Relaxed structures: P31c Si3N4(10-10) on Pnma LaGaO3(100)

1 cell of Si3N4(10-10) on 1 of LaGaO3(100), with [0001] along [001]; the film is strained by +0.4% and −1.8% in the plane and +0.5% along its normal. The learned potential PET-MAD placed the film on the substrate, for up to three pairs of terminations. DFT then relaxed up to 6 Å on each side of the interface, with the rest of the substrate held and the rest of the film rigid, and the same atoms of each slab alone.

The interface (14 Ga, 14 La, 48 N, 42 O and 36 Si atoms), relaxed in r2SCAN+rVV10:
154
Lattice="5.5103 0 0 0 7.7711 0 0 0 53.76" pbc="T T F"
O 1.032 3.967 7.201
O 1.028 7.688 7.201
La 0.16 1.944 8.048
O 3.164 5.83 8.053
O 2.596 1.939 8.229
Ga 2.615 3.963 8.242
Ga 2.613 7.696 8.242
La 0.061 5.83 8.264
O 4.293 0.219 9.302
O 4.291 3.667 9.299
O 1.589 4.148 9.835
O 1.587 7.505 9.834
La 2.841 1.942 10.757
O 0.347 1.943 10.898
Ga 5.508 3.898 10.916
O 5.153 5.828 10.907
Ga 5.508 7.759 10.917
La 2.749 5.828 11.111
O 4.005 0.286 12.161
O 4.006 3.598 12.161
O 1.233 4.173 12.463
O 1.233 7.484 12.463
La 5.482 1.943 13.567
O 3.137 5.828 13.639
Ga 2.755 0 13.689
O 2.374 1.943 13.738
Ga 2.755 3.886 13.689
La 0.028 5.828 13.81
O 4.277 0.287 14.915
O 4.277 3.599 14.915
O 1.522 4.173 15.208
O 1.522 7.484 15.208
La 2.784 1.943 16.312
Ga 0 0 16.434
Ga 0 3.886 16.434
O 5.129 5.828 16.384
O 0.382 1.943 16.484
La 2.727 5.828 16.556
O 3.988 0.287 17.66
O 3.988 3.599 17.66
O 1.233 4.173 17.953
O 1.233 7.484 17.953
La 5.482 1.943 19.058
O 3.137 5.828 19.13
Ga 2.755 0 19.179
O 2.374 1.943 19.229
Ga 2.755 3.886 19.179
La 0.028 5.828 19.301
O 4.266 0.158 20.403
O 4.232 3.693 20.458
O 1.504 4.21 20.649
O 1.516 7.49 20.703
O 0.316 1.935 21.686
La 2.73 1.937 21.823
Ga 0.013 0.026 21.949
Ga 0.062 3.837 21.889
La 2.82 5.885 21.947
O 5.295 5.805 22.026
O 3.972 0.346 23.12
O 4.056 3.57 23.274
O 1.368 3.75 23.39
O 1.272 0.015 23.538
O 3.075 5.835 24.259
La 5.363 1.883 24.42
La 0.141 5.653 24.578
Ga 2.927 4.024 24.755
Ga 2.781 7.585 25.068
O 2.882 1.778 25.525
O 4.538 7.346 25.854
O 4.545 4.171 26.16
N 1.813 4.041 26.25
N 1.571 6.824 26.404
N 0.452 1.634 26.539
Si 1.896 2.403 26.793
Si 0.211 0.033 26.909
Si 1.873 5.377 27.33
Si 4.632 4.33 27.818
N 0.481 5.259 28.326
N 3.26 5.272 28.327
N 1.94 2.241 28.517
N 5.43 0.112 28.565
N 4.611 2.889 28.803
Si 0.352 1.716 29.08
Si 0.293 6.509 29.518
Si 3.132 2.649 29.678
Si 3.058 5.567 30.038
N 1.816 6.73 30.322
N 4.565 6.175 30.642
N 2.755 3.998 30.69
N 0.585 1.384 30.791
N 3.341 1.365 30.82
Si 1.96 0.439 31.234
Si 4.733 1.451 31.829
Si 3.08 3.796 32.385
Si 4.706 6.271 32.354
N 4.592 2.976 32.638
N 1.955 0.125 32.944
N 4.711 0.124 32.946
N 3.307 5.432 32.92
N 0.552 5.43 32.97
N 1.837 2.977 33.255
Si 0.324 3.796 33.507
Si 1.949 6.272 33.535
Si 1.951 1.447 34.062
Si 4.706 0.425 34.65
N 3.308 1.335 35.096
N 0.551 1.379 35.067
N 0.004 4.008 35.192
N 1.837 6.198 35.264
N 4.593 6.737 35.575
Si 0.325 5.574 35.849
Si 0.322 2.656 36.22
Si 3.08 6.541 36.409
Si 3.078 1.688 36.781
N 1.835 2.852 37.053
N 2.761 0.122 37.438
N 4.59 2.313 37.365
N 0.554 5.223 37.535
N 3.309 5.261 37.56
Si 1.952 4.31 37.978
Si 4.706 5.332 38.568
Si 4.706 2.385 39.094
Si 3.08 7.681 39.124
N 4.592 6.861 39.377
N 0.552 1.544 39.709
N 3.307 1.547 39.659
N 1.955 4.01 39.684
N 4.711 4.009 39.685
N 1.837 6.862 39.995
Si 0.324 7.681 40.246
Si 1.949 2.386 40.275
Si 1.951 5.332 40.801
Si 4.653 4.29 41.397
N 0.521 5.248 41.764
N 0.004 0.146 41.911
N 3.271 5.214 41.864
N 1.844 2.355 42.014
N 4.503 2.829 42.305
Si 0.303 1.751 42.52
Si 0.318 6.535 42.877
Si 3.046 2.579 43.292
Si 3.067 5.567 43.55
N 1.783 6.704 43.797
N 4.608 6.205 44.016
N 0.543 1.593 44.168
N 2.912 4.01 44.338
N 3.236 1.208 44.479
Si 1.668 0.417 44.713
Si 4.813 1.442 45.382
Si 4.905 6.436 45.684
Si 3.754 3.999 45.885
N 0.332 0.026 45.986
N 4.589 2.714 46.397
N 3.934 5.507 46.576

The strained slab of P31c Si3N4(10-10) alone (48 N and 36 Si atoms), relaxed in r2SCAN+rVV10:
84
Lattice="5.5103 0 0 0 7.7711 0 0 0 33.6" pbc="T T F"
N 1.198 1.607 6.532
N 1.807 6.58 6.695
N 3.08 3.92 7.132
Si 1.016 0.109 7.229
Si 2.152 2.552 7.426
Si 2.055 5.329 7.734
Si 4.416 4.304 8.388
N 0.472 5.097 8.631
N 0.164 0.125 8.767
N 3.299 5.49 8.943
N 1.838 2.331 9.092
N 4.526 2.809 9.296
Si 0.304 1.681 9.564
Si 0.287 6.467 9.819
Si 3.064 2.655 10.231
Si 3.058 5.642 10.593
N 1.744 6.715 10.806
N 4.601 6.249 11.098
N 0.498 1.326 11.25
N 2.773 4.037 11.201
N 3.264 1.365 11.345
Si 1.885 0.408 11.715
Si 4.685 1.442 12.319
Si 4.715 6.273 12.839
Si 3.089 3.798 12.87
N 4.601 2.978 13.123
N 1.964 0.127 13.429
N 4.72 0.126 13.431
N 3.316 5.435 13.405
N 0.561 5.432 13.454
N 1.846 2.979 13.74
Si 0.334 3.798 13.992
Si 1.958 6.274 14.02
Si 1.961 1.449 14.546
Si 4.715 0.427 15.135
N 3.317 1.337 15.581
N 0.561 1.381 15.552
N 0.013 4.011 15.677
N 1.847 6.2 15.749
N 4.602 6.739 16.06
Si 0.335 5.577 16.334
Si 0.331 2.658 16.705
Si 3.09 6.543 16.894
Si 3.087 1.691 17.265
N 1.845 2.854 17.537
N 4.599 2.315 17.85
N 2.77 0.124 17.923
N 0.563 5.225 18.02
N 3.318 5.263 18.045
Si 1.961 4.312 18.463
Si 4.716 5.334 19.053
Si 4.715 2.388 19.579
Si 3.089 7.683 19.61
N 4.601 6.864 19.862
N 3.316 1.549 20.144
N 0.561 1.546 20.194
N 1.964 4.013 20.169
N 4.72 4.011 20.171
N 1.846 6.864 20.48
Si 0.334 7.684 20.731
Si 1.958 2.388 20.759
Si 1.961 5.335 21.286
Si 4.662 4.292 21.882
N 0.531 5.25 22.249
N 3.28 5.216 22.349
N 0.014 0.149 22.396
N 1.853 2.357 22.499
N 4.512 2.832 22.79
Si 0.312 1.753 23.005
Si 0.328 6.537 23.362
Si 3.055 2.581 23.777
Si 3.077 5.569 24.035
N 1.792 6.706 24.282
N 4.618 6.208 24.501
N 0.552 1.595 24.653
N 2.921 4.012 24.823
N 3.245 1.21 24.964
Si 1.678 0.42 25.198
Si 4.822 1.444 25.867
Si 4.914 6.438 26.169
Si 3.764 4.002 26.37
N 0.341 0.029 26.471
N 4.598 2.716 26.882
N 3.943 5.509 27.061

The interface (14 Ga, 14 La, 48 N, 42 O and 36 Si atoms), relaxed in r2SCAN+rVV10:
154
Lattice="5.5103 0 0 0 7.7711 0 0 0 53.76" pbc="T T F"
O 4.745 7.749 7.142
O 1.026 3.901 7.189
O 2.537 1.768 8.096
O 2.949 5.832 8.135
Ga 3.117 7.728 8.124
La 0.128 1.846 8.171
Ga 2.582 3.889 8.208
La 0.034 5.755 8.225
O 4.255 3.638 9.153
O 1.3 7.517 9.524
O 4.018 0.18 9.746
O 1.591 4.049 9.837
La 2.779 1.924 10.83
O 0.307 1.94 10.921
O 5.134 5.769 10.868
Ga 5.49 7.729 10.94
Ga 0.008 3.883 10.95
La 2.716 5.895 10.984
O 3.98 3.593 12.122
O 4.046 0.281 12.271
O 1.233 4.173 12.45
O 1.233 7.484 12.45
La 5.482 1.943 13.555
O 3.137 5.828 13.627
Ga 2.755 0 13.676
O 2.374 1.943 13.726
Ga 2.755 3.886 13.676
La 0.028 5.828 13.798
O 4.277 0.287 14.902
O 4.277 3.599 14.902
O 1.522 4.173 15.196
O 1.522 7.484 15.196
La 2.784 1.943 16.3
Ga 0 0 16.422
Ga 0 3.886 16.422
O 5.129 5.828 16.372
O 0.382 1.943 16.472
La 2.727 5.828 16.544
O 3.988 0.287 17.648
O 3.988 3.599 17.648
O 1.233 4.173 17.941
O 1.233 7.484 17.941
La 5.482 1.943 19.046
O 3.137 5.828 19.117
Ga 2.755 0 19.167
O 2.374 1.943 19.217
Ga 2.755 3.886 19.167
La 0.028 5.828 19.289
O 4.247 3.664 20.406
O 4.208 0.184 20.467
O 1.47 7.495 20.636
O 1.513 4.21 20.657
O 0.359 1.951 21.714
La 2.768 1.913 21.838
Ga 0.032 3.834 21.874
O 5.263 5.805 21.941
La 2.813 5.922 21.862
Ga 0.016 0.059 21.966
O 4.127 3.533 23.214
O 4.032 0.372 23.261
O 1.43 3.798 23.417
O 1.31 7.731 23.418
O 3.113 5.841 24.175
La 0.237 5.818 24.512
La 5.494 1.948 24.608
Ga 2.856 4.059 24.604
Ga 2.897 7.489 25.09
O 1.907 1.294 25.68
O 0.581 3.773 26.042
N 3.536 3.325 26.14
N 4.215 0.647 26.323
O 1.818 6.407 26.315
N 4.584 5.835 26.488
Si 3.008 1.843 26.773
Si 4.791 4.246 26.914
Si 4.559 7.169 27.466
Si 1.832 6.351 27.953
N 2.678 2.057 28.443
N 0.454 7.281 28.442
N 3.216 7.157 28.548
N 4.568 4.099 28.612
N 1.739 4.808 28.801
Si 2.984 3.636 29.133
Si 2.98 0.739 29.564
Si 0.263 4.618 29.728
Si 0.225 7.574 30.123
N 4.484 0.956 30.403
N 1.724 0.459 30.703
N 5.448 5.983 30.75
N 3.199 3.31 30.831
N 0.473 3.365 30.9
Si 4.614 2.424 31.3
Si 1.867 3.435 31.898
Si 1.866 0.49 32.419
Si 0.24 5.786 32.449
N 1.751 4.966 32.702
N 1.871 2.114 33.01
N 4.625 2.115 33.009
N 0.467 7.423 32.984
N 3.222 7.42 33.034
N 4.507 4.967 33.319
Si 4.619 0.491 33.599
Si 2.994 5.786 33.571
Si 4.622 3.437 34.126
Si 1.866 2.415 34.715
N 3.221 3.369 35.132
N 0.468 3.325 35.16
N 4.507 0.417 35.329
N 2.674 5.999 35.257
N 1.752 0.956 35.639
Si 2.996 7.565 35.914
Si 2.992 4.646 36.285
Si 0.24 0.76 36.474
Si 0.238 3.679 36.845
N 4.505 4.842 37.117
N 1.75 4.303 37.43
N 5.431 2.112 37.503
N 3.224 7.213 37.6
N 0.469 7.251 37.624
Si 4.622 6.3 38.043
Si 1.866 7.322 38.633
Si 0.24 1.9 39.189
Si 1.866 4.375 39.159
N 1.751 1.08 39.442
N 0.467 3.537 39.724
N 4.625 6.001 39.748
N 3.222 3.534 39.774
N 1.871 5.999 39.75
N 4.507 1.081 40.059
Si 2.994 1.9 40.311
Si 4.619 4.376 40.339
Si 4.622 7.322 40.866
Si 1.813 6.28 41.462
N 3.191 7.238 41.828
N 0.431 7.204 41.929
N 2.675 2.137 41.976
N 4.514 4.345 42.078
N 1.662 4.819 42.37
Si 2.973 3.741 42.585
Si 2.989 0.754 42.941
Si 0.206 4.569 43.357
Si 0.227 7.557 43.615
N 4.453 0.923 43.862
N 1.768 0.424 44.08
N 3.213 3.583 44.233
N 0.072 6 44.402
N 0.396 3.198 44.543
Si 4.338 2.408 44.778
Si 1.973 3.432 45.446
Si 2.065 0.655 45.749
Si 0.914 5.99 45.95
N 3.002 2.017 46.051
N 1.749 4.704 46.462
N 1.093 7.497 46.641

The interface (14 Ga, 14 La, 48 N, 42 O and 36 Si atoms), relaxed in r2SCAN+rVV10:
154
Lattice="5.5103 0 0 0 7.7711 0 0 0 53.76" pbc="T T F"
O 1.032 3.967 7.221
O 1.028 7.688 7.221
La 0.16 1.944 8.068
O 3.164 5.83 8.073
O 2.596 1.939 8.249
Ga 2.615 3.963 8.263
La 0.061 5.83 8.284
Ga 2.613 7.696 8.262
O 4.293 0.219 9.323
O 4.291 3.667 9.319
O 1.589 4.148 9.856
O 1.587 7.505 9.854
La 2.841 1.942 10.777
O 0.347 1.943 10.919
Ga 5.508 3.898 10.937
O 5.153 5.828 10.927
Ga 5.508 7.759 10.937
La 2.749 5.828 11.131
O 4.005 0.286 12.181
O 4.006 3.598 12.181
O 1.233 4.173 12.483
O 1.233 7.484 12.483
La 5.482 1.943 13.587
Ga 2.755 0 13.709
Ga 2.755 3.886 13.709
O 3.137 5.828 13.659
O 2.374 1.943 13.759
La 0.028 5.828 13.831
O 4.277 0.287 14.935
O 4.277 3.599 14.935
O 1.522 4.173 15.228
O 1.522 7.484 15.228
La 2.784 1.943 16.332
O 5.129 5.828 16.405
Ga 0 0 16.454
O 0.382 1.943 16.504
Ga 0 3.886 16.454
La 2.727 5.828 16.576
O 3.988 0.287 17.68
O 3.988 3.599 17.68
O 1.233 4.173 17.974
O 1.233 7.484 17.974
La 5.482 1.943 19.078
Ga 2.755 0 19.2
O 2.374 1.943 19.249
Ga 2.755 3.886 19.2
O 3.137 5.828 19.15
La 0.028 5.828 19.321
O 4.355 3.682 20.322
O 4.208 0.198 20.499
O 1.48 7.49 20.653
O 1.602 4.189 20.815
La 2.733 1.941 21.801
O 0.29 1.964 21.833
Ga 0.013 3.895 21.935
O 5.255 5.841 21.911
La 2.796 5.95 21.976
Ga 0.064 7.763 21.993
O 3.924 3.717 22.941
O 1.53 0.106 23.331
O 4.085 0.337 23.257
O 1.39 3.577 23.749
Ga 3.001 4.077 24.526
La 0.067 1.789 24.561
Ga 2.977 7.597 24.723
O 2.522 5.826 24.898
O 2.322 1.387 25.644
O 4.318 3.508 25.596
O 4.622 7.589 25.85
La 0.287 5.031 26.513
Si 2.153 1.665 27.265
Si 4.791 0.142 27.472
N 0.493 1.36 27.614
N 1.978 3.293 28.004
N 3.326 0.79 28.112
N 5.241 6.458 28.146
N 4.729 3.798 28.325
Si 0.413 2.741 28.704
Si 3.275 3.738 29.148
Si 4.813 6.075 29.747
Si 3.22 0.805 29.864
N 3.25 5.293 29.94
N 0.466 2.395 30.389
N 3.21 2.454 30.364
N 1.833 7.733 30.388
N 4.577 7.695 30.414
N 0.547 5.261 30.646
Si 2.055 6.088 30.905
Si 0.437 0.772 30.978
Si 0.447 3.747 31.478
Si 3.203 2.748 32.066
N 1.843 3.689 32.489
N 4.6 3.653 32.512
N 2.395 6.314 32.593
N 0.568 0.737 32.696
N 3.321 1.278 32.991
Si 2.078 0.116 33.265
Si 2.081 4.968 33.636
Si 4.833 1.082 33.825
Si 4.836 4 34.196
N 0.568 5.164 34.468
N 3.324 4.625 34.781
N 5.153 2.434 34.854
N 1.849 7.535 34.951
N 4.605 7.573 34.976
Si 0.452 6.622 35.394
Si 3.207 7.644 35.984
Si 4.834 2.222 36.54
Si 3.208 4.697 36.51
N 3.322 1.402 36.793
N 1.852 3.856 37.125
N 4.607 3.859 37.075
N 0.449 6.322 37.1
N 3.203 6.321 37.101
N 0.566 1.403 37.41
Si 2.079 2.222 37.662
Si 0.455 4.698 37.69
Si 0.452 7.644 38.217
Si 3.208 6.623 38.806
N 1.852 7.577 39.223
N 2.4 2.435 39.348
N 4.606 7.533 39.251
N 0.566 4.625 39.42
N 3.321 5.163 39.73
Si 2.078 4.001 40.005
Si 2.081 1.082 40.376
Si 4.833 4.968 40.565
Si 4.836 0.115 40.936
N 0.568 1.278 41.208
N 3.324 0.739 41.521
N 5.153 6.32 41.594
N 1.856 3.678 41.682
N 4.597 3.68 41.663
Si 0.456 2.766 42.089
Si 3.23 3.775 42.701
Si 3.247 0.821 43.239
Si 4.867 6.095 43.323
N 3.386 5.215 43.638
N 3.255 2.448 43.779
N 0.442 2.478 43.77
N 4.663 7.765 43.762
N 1.984 0.113 44.117
Si 0.493 0.858 44.277
N 0.567 5.328 44.264
Si 0.443 3.764 44.938
Si 2.233 5.468 44.975
Si 3.166 2.854 45.453
N 1.93 3.88 45.726
Si 2.252 0.08 45.93
N 0.629 0.792 46.091
N 4.743 3.31 46.074
N 2.72 6.362 46.279
N 3.25 1.382 46.426
Si 4.882 1.704 46.588

The strained slab of P31c Si3N4(10-10) alone (48 N and 36 Si atoms), relaxed in r2SCAN+rVV10:
84
Lattice="5.5103 0 0 0 7.7711 0 0 0 32" pbc="T T F"
Si 2.009 1.852 6.507
N 0.382 1.537 6.66
N 5.346 6.52 6.796
N 3.266 0.945 6.993
N 1.877 3.46 7.02
Si 4.885 0.24 7.162
N 4.57 4.041 7.361
Si 0.296 3.012 7.636
Si 4.875 5.629 8.108
Si 3.084 3.925 8.155
Si 3.127 1.027 8.809
N 3.212 5.493 8.822
N 4.627 0.282 8.966
N 1.793 0.158 9.33
N 0.392 2.612 9.315
N 3.087 2.646 9.332
N 0.524 5.37 9.434
Si 1.998 6.258 9.759
Si 0.38 0.984 9.858
Si 0.369 3.941 10.394
Si 3.107 2.939 11.011
N 1.736 3.85 11.436
N 4.508 3.847 11.422
N 2.273 6.481 11.48
N 0.442 0.884 11.579
N 3.217 1.449 11.896
Si 1.974 0.287 12.17
Si 1.978 5.139 12.541
Si 4.73 1.254 12.73
Si 4.732 4.172 13.101
N 0.464 5.335 13.373
N 3.22 4.796 13.686
N 5.049 2.606 13.759
N 1.746 7.706 13.856
N 4.501 7.745 13.881
Si 0.348 6.793 14.299
Si 3.103 0.045 14.889
Si 4.73 2.394 15.445
Si 3.104 4.869 15.415
N 3.218 1.574 15.698
N 1.748 4.028 16.03
N 4.503 4.03 15.98
N 0.345 6.494 16.005
N 3.099 6.493 16.006
N 0.462 1.575 16.315
Si 1.975 2.394 16.567
Si 0.351 4.87 16.595
Si 0.348 0.045 17.122
Si 3.104 6.794 17.711
N 1.748 7.748 18.128
N 4.502 7.705 18.156
N 2.296 2.607 18.253
N 0.462 4.796 18.325
N 3.217 5.335 18.635
Si 1.974 4.173 18.91
Si 1.978 1.254 19.281
Si 4.73 5.139 19.47
Si 4.732 0.286 19.841
N 0.464 1.45 20.113
N 3.22 0.911 20.426
N 5.049 6.491 20.499
N 1.752 3.849 20.587
N 4.493 3.852 20.569
Si 0.352 2.938 20.994
Si 3.127 3.946 21.606
Si 3.143 0.993 22.144
Si 4.763 6.266 22.228
N 3.282 5.387 22.543
N 4.559 0.165 22.667
N 0.338 2.65 22.675
N 3.151 2.62 22.684
N 1.88 0.284 23.022
Si 0.39 1.029 23.182
N 0.463 5.499 23.169
Si 0.339 3.936 23.843
Si 2.129 5.639 23.88
Si 3.062 3.026 24.358
N 1.826 4.052 24.631
Si 2.148 0.251 24.835
N 0.525 0.964 24.996
N 4.639 3.482 24.979
N 2.616 6.533 25.184
N 3.146 1.554 25.331
Si 4.778 1.875 25.493
